Relaxed crystal structures

Eu2O2(SO4) (C2/c), relaxed in PBE:
{"group": "C2/c", "cell": {"a": 13.807, "b": 4.256, "c": 8.276, "beta": 107.88}, "sites": [["Eu", "8f", 0.1703, 0.0083, 0.0844], ["S", "4e", 0, 0.4411, 0.25], ["O", "8f", 0.0006, 0.2338, 0.3971], ["O", "8f", 0.0936, 0.3629, 0.7969], ["O", "8f", 0.2458, 0.4817, 0.6231]]}

Ba2EuNbO6 (Fm-3m), relaxed in PBE:
{"group": "Fm-3m", "cell": {"a": 8.591}, "sites": [["Eu", "4a", 0, 0, 0], ["Nb", "4b", 0.5, 0.5, 0.5], ["Ba", "8c", 0.25, 0.25, 0.25], ["O", "24e", 0.2666, 0, 0]]}

Sr3EuS4 (Pm-3m), relaxed in PBE:
{"group": "Pm-3m", "cell": {"a": 6.017}, "sites": [["Eu", "1a", 0, 0, 0], ["Sr", "3c", 0, 0.5, 0.5], ["S", "1b", 0.5, 0.5, 0.5], ["S", "3d", 0.5, 0, 0]]}

Ba3EuTe4 (Pm-3m), relaxed in PBE:
{"group": "Pm-3m", "cell": {"a": 6.962}, "sites": [["Eu", "1a", 0, 0, 0], ["Ba", "3c", 0, 0.5, 0.5], ["Te", "1b", 0.5, 0.5, 0.5], ["Te", "3d", 0.5, 0, 0]]}

Cs4BaEuTe4 (I222), relaxed in PBE:
{"group": "I222", "cell": {"a": 9.01, "b": 15.185, "c": 8.298}, "sites": [["Eu", "2a", 0, 0, 0], ["Ba", "2c", 0, 0, 0.5], ["Te", "8k", 0.2156, 0.1065, 0.2327], ["Cs", "8k", 0.1372, 0.3536, 0.2604]]}

Cs2EuSiTe4 (I-42m), relaxed in PBE:
{"group": "I-42m", "cell": {"a": 9.298, "c": 7.911}, "sites": [["Eu", "2a", 0, 0, 0], ["Si", "2b", 0, 0, 0.5], ["Cs", "4c", 0, 0.5, 0], ["Te", "8i", 0.1577, 0.1577, 0.3078]]}

K4EuMgTe4 (I222), relaxed in PBE:
{"group": "I222", "cell": {"a": 8.16, "b": 13.988, "c": 7.462}, "sites": [["Eu", "2a", 0, 0, 0], ["Mg", "2c", 0, 0, 0.5], ["Te", "8k", 0.2145, 0.1098, 0.2758], ["K", "8k", 0.1467, 0.3565, 0.2352]]}

Cs3EuAlTe4 (C2), relaxed in PBE:
{"group": "I2", "cell": {"a": 8.535, "b": 14.938, "c": 7.345, "beta": 94.4}, "sites": [["Eu", "2a", 0, 0, 0], ["Al", "2b", 0, -0.01, 0.5], ["Te", "4c", 0.197, 0.0899, 0.3243], ["Te", "4c", 0.8254, 0.8806, 0.274], ["Cs", "4c", 0.1464, 0.3435, 0.2541], ["Cs", "2b", 0, 0.6586, 0.5]]}

Cs2EuMg2Te4 (Ibam), relaxed in PBE:
{"group": "Ibam", "cell": {"a": 6.75, "b": 14.501, "c": 16.184}, "sites": [["Eu", "4a", 0, 0, 0.25], ["Mg", "8g", 0, 0.2608, 0.25], ["Te", "16k", 0.2352, 0.1455, 0.1442], ["Cs", "8j", 0.7282, 0.1334, 0]]}
